Relaxed structures: P4/nmm NdSF(001) on Fd-3m Si(111)

5 cells of NdSF(001) on 6 of Si(111), with [100] along [10-1]; the film is strained by +1.5% and −2.3% in the plane and +0.6% along its normal. The learned potential PET-MAD placed the film on the substrate, for up to three pairs of terminations. DFT then relaxed up to 6 Å on each side of the interface, with the rest of the substrate held and the rest of the film rigid, and the same atoms of each slab alone.

The interface (30 F, 6 H, 30 Nd, 30 S and 96 Si atoms), relaxed in r2SCAN+rVV10:
192
Lattice="3.8403 0 0 0 19.9548 0 0 0 60.48" pbc="T T F"
H 0.012 0.006 7.33
H 1.932 3.332 7.33
H 0.012 6.657 7.33
H 1.932 9.983 7.33
H 0.012 13.309 7.33
H 1.932 16.635 7.33
Si 0.009 0.004 8.823
Si 1.929 3.33 8.823
Si 0.009 6.655 8.823
Si 1.929 9.981 8.823
Si 0.009 13.307 8.823
Si 1.929 16.633 8.823
Si 1.928 1.111 9.58
Si 0.008 4.437 9.58
Si 1.928 7.763 9.58
Si 0.008 11.088 9.58
Si 1.928 14.414 9.58
Si 0.008 17.74 9.58
Si 1.929 1.112 11.929
Si 0.009 4.438 11.929
Si 1.929 7.764 11.929
Si 0.009 11.09 11.929
Si 1.929 14.415 11.929
Si 0.009 17.741 11.929
Si 0.01 2.22 12.708
Si 1.93 5.546 12.708
Si 0.01 8.872 12.708
Si 1.93 12.198 12.708
Si 0.01 15.523 12.708
Si 1.93 18.849 12.708
Si 0 2.217 15.055
Si 1.92 5.543 15.055
Si 0 8.869 15.055
Si 1.92 12.195 15.055
Si 0 15.52 15.055
Si 1.92 18.846 15.055
Si 0 0 15.839
Si 1.92 3.326 15.839
Si 0 6.652 15.839
Si 1.92 9.977 15.839
Si 0 13.303 15.839
Si 1.92 16.629 15.839
Si 0 0 18.191
Si 1.92 3.326 18.191
Si 0 6.652 18.191
Si 1.92 9.977 18.191
Si 0 13.303 18.191
Si 1.92 16.629 18.191
Si 1.92 1.109 18.974
Si 0 4.434 18.974
Si 1.92 7.76 18.974
Si 0 11.086 18.974
Si 1.92 14.412 18.974
Si 0 17.738 18.974
Si 1.92 1.109 21.326
Si 0 4.434 21.326
Si 1.92 7.76 21.326
Si 0 11.086 21.326
Si 1.92 14.412 21.326
Si 0 17.738 21.326
Si 0 2.217 22.11
Si 1.92 5.543 22.11
Si 0 8.869 22.11
Si 1.92 12.195 22.11
Si 0 15.52 22.11
Si 1.92 18.846 22.11
Si 0 2.217 24.462
Si 1.92 5.543 24.462
Si 0 8.869 24.462
Si 1.92 12.195 24.462
Si 0 15.52 24.462
Si 1.92 18.846 24.462
Si 0 0 25.246
Si 1.92 3.326 25.246
Si 0 6.652 25.246
Si 1.92 9.977 25.246
Si 0 13.303 25.246
Si 1.92 16.629 25.246
Si 3.837 0.016 27.572
Si 3.837 6.635 27.608
Si 1.917 9.991 27.577
Si 3.837 13.34 27.622
Si 1.917 16.601 27.613
Si 1.917 3.358 27.654
Si 1.917 1.118 28.349
Si 1.917 7.773 28.321
Si 3.836 11.11 28.337
Si 3.837 17.756 28.326
Si 3.837 4.451 28.535
Si 1.917 14.391 28.509
Si 1.914 7.866 30.636
Si 1.914 1.15 30.686
Si 3.834 11.005 30.678
Si 3.834 17.701 30.657
Si 1.914 14.487 30.921
Si 3.834 4.375 30.998
Si 1.914 18.862 31.353
Si 1.914 5.708 31.535
Si 1.914 12.106 31.467
Si 3.834 8.848 31.584
Si 3.834 2.058 31.682
Si 3.834 15.635 31.722
S 1.912 11.112 33.643
S 1.912 18.828 33.609
S 1.911 6.582 33.688
S 1.911 2.957 34.016
S 1.911 14.713 34.172
Nd 3.831 8.854 34.594
Nd 3.831 0.952 34.684
Nd 3.831 16.724 34.701
Nd 3.831 4.788 34.923
Nd 3.831 12.871 34.962
F 1.911 8.832 36.07
F 3.831 18.834 36.22
F 1.911 0.814 36.266
F 3.831 6.877 36.264
F 3.831 10.778 36.269
F 1.91 16.905 36.284
F 3.831 2.842 36.437
F 1.911 4.908 36.422
F 1.911 12.718 36.452
F 3.831 14.835 36.487
Nd 1.91 18.817 37.874
Nd 1.91 2.823 37.964
Nd 1.91 6.846 37.951
Nd 1.91 10.82 37.967
Nd 1.91 14.851 37.963
S 3.83 0.854 38.782
S 3.83 4.845 38.782
S 3.83 8.836 38.782
S 3.83 12.827 38.782
S 3.83 16.818 38.782
S 1.911 2.85 40.835
S 1.911 6.841 40.835
S 1.911 10.832 40.835
S 1.911 14.823 40.835
S 1.911 18.814 40.835
Nd 3.83 0.854 41.695
Nd 3.83 4.845 41.695
Nd 3.83 8.836 41.695
Nd 3.83 12.827 41.695
Nd 3.83 16.818 41.695
F 1.91 0.854 43.278
F 3.831 2.85 43.277
F 1.91 4.845 43.278
F 3.831 6.841 43.277
F 1.91 8.836 43.278
F 3.831 10.832 43.277
F 1.91 12.827 43.278
F 3.831 14.823 43.277
F 1.91 16.818 43.278
F 3.831 18.814 43.277
Nd 1.91 2.85 44.859
Nd 1.91 6.84 44.859
Nd 1.91 10.832 44.859
Nd 1.91 14.822 44.859
Nd 1.91 18.813 44.859
S 3.83 0.854 45.72
S 3.83 4.845 45.72
S 3.83 8.836 45.72
S 3.83 12.827 45.72
S 3.83 16.818 45.72
S 1.911 2.85 47.772
S 1.911 6.841 47.772
S 1.911 10.832 47.772
S 1.911 14.823 47.772
S 1.911 18.814 47.772
Nd 3.83 0.852 48.677
Nd 3.83 4.843 48.677
Nd 3.83 8.834 48.677
Nd 3.83 12.825 48.677
Nd 3.83 16.816 48.677
F 1.917 0.85 50.317
F 3.838 2.845 50.334
F 1.917 4.841 50.317
F 3.838 6.837 50.334
F 1.917 8.832 50.317
F 3.838 10.827 50.334
F 1.917 12.823 50.317
F 3.838 14.818 50.334
F 1.917 16.814 50.317
F 3.838 18.809 50.334
Nd 1.921 2.842 51.992
Nd 1.921 6.833 51.992
Nd 1.921 10.824 51.992
Nd 1.921 14.815 51.992
Nd 1.921 18.805 51.992
S 0 0.851 52.952
S 0 4.842 52.952
S 0 8.833 52.952
S 0 12.824 52.952
S 0 16.815 52.952

The strained slab of P4/nmm NdSF(001) alone (30 F, 30 Nd and 30 S atoms), relaxed in r2SCAN+rVV10:
90
Lattice="3.8403 0 0 0 19.9548 0 0 0 33.6" pbc="T T F"
S 1.906 2.869 7.33
S 1.906 6.86 7.33
S 1.906 10.851 7.33
S 1.906 14.842 7.33
S 1.906 18.833 7.33
Nd 3.826 0.874 8.276
Nd 3.826 4.865 8.276
Nd 3.826 8.856 8.276
Nd 3.826 12.847 8.276
Nd 3.826 16.838 8.276
F 1.906 0.873 9.848
F 1.906 4.864 9.848
F 1.906 8.855 9.848
F 1.906 12.846 9.848
F 1.906 16.837 9.848
F 3.826 2.869 9.876
F 3.826 6.86 9.876
F 3.826 10.851 9.876
F 3.826 14.842 9.876
F 3.826 18.833 9.876
Nd 1.905 2.869 11.441
Nd 1.905 6.859 11.441
Nd 1.905 10.85 11.441
Nd 1.905 14.841 11.441
Nd 1.905 18.832 11.441
S 3.825 0.873 12.305
S 3.825 4.864 12.305
S 3.825 8.855 12.305
S 3.825 12.846 12.305
S 3.825 16.837 12.305
S 1.905 2.868 14.357
S 1.905 6.859 14.357
S 1.905 10.85 14.357
S 1.905 14.841 14.357
S 1.905 18.832 14.357
Nd 3.825 0.873 15.218
Nd 3.825 4.864 15.218
Nd 3.825 8.855 15.218
Nd 3.825 12.846 15.218
Nd 3.825 16.837 15.218
F 1.905 0.873 16.8
F 3.825 2.868 16.799
F 1.905 4.864 16.8
F 3.825 6.859 16.799
F 1.905 8.855 16.8
F 3.825 10.85 16.799
F 1.905 12.846 16.8
F 3.825 14.841 16.799
F 1.905 16.837 16.8
F 3.825 18.832 16.799
Nd 1.905 2.868 18.382
Nd 1.905 6.859 18.382
Nd 1.905 10.85 18.382
Nd 1.905 14.841 18.382
Nd 1.905 18.832 18.382
S 3.825 0.873 19.242
S 3.825 4.864 19.242
S 3.825 8.855 19.242
S 3.825 12.846 19.242
S 3.825 16.837 19.242
S 1.905 2.868 21.295
S 1.905 6.859 21.295
S 1.905 10.85 21.295
S 1.905 14.841 21.295
S 1.905 18.832 21.295
Nd 3.825 0.871 22.199
Nd 3.825 4.862 22.199
Nd 3.825 8.853 22.199
Nd 3.825 12.844 22.199
Nd 3.825 16.835 22.199
F 1.912 0.869 23.839
F 1.912 4.859 23.839
F 1.912 8.85 23.839
F 1.912 12.841 23.839
F 1.912 16.832 23.839
F 3.833 2.864 23.857
F 3.833 6.855 23.857
F 3.833 10.846 23.857
F 3.833 14.837 23.857
F 3.833 18.828 23.857
Nd 1.916 2.86 25.515
Nd 1.916 6.851 25.515
Nd 1.916 10.842 25.515
Nd 1.916 14.833 25.515
Nd 1.916 18.824 25.515
S 3.836 0.87 26.474
S 3.836 4.861 26.474
S 3.836 8.851 26.474
S 3.836 12.842 26.474
S 3.836 16.833 26.474
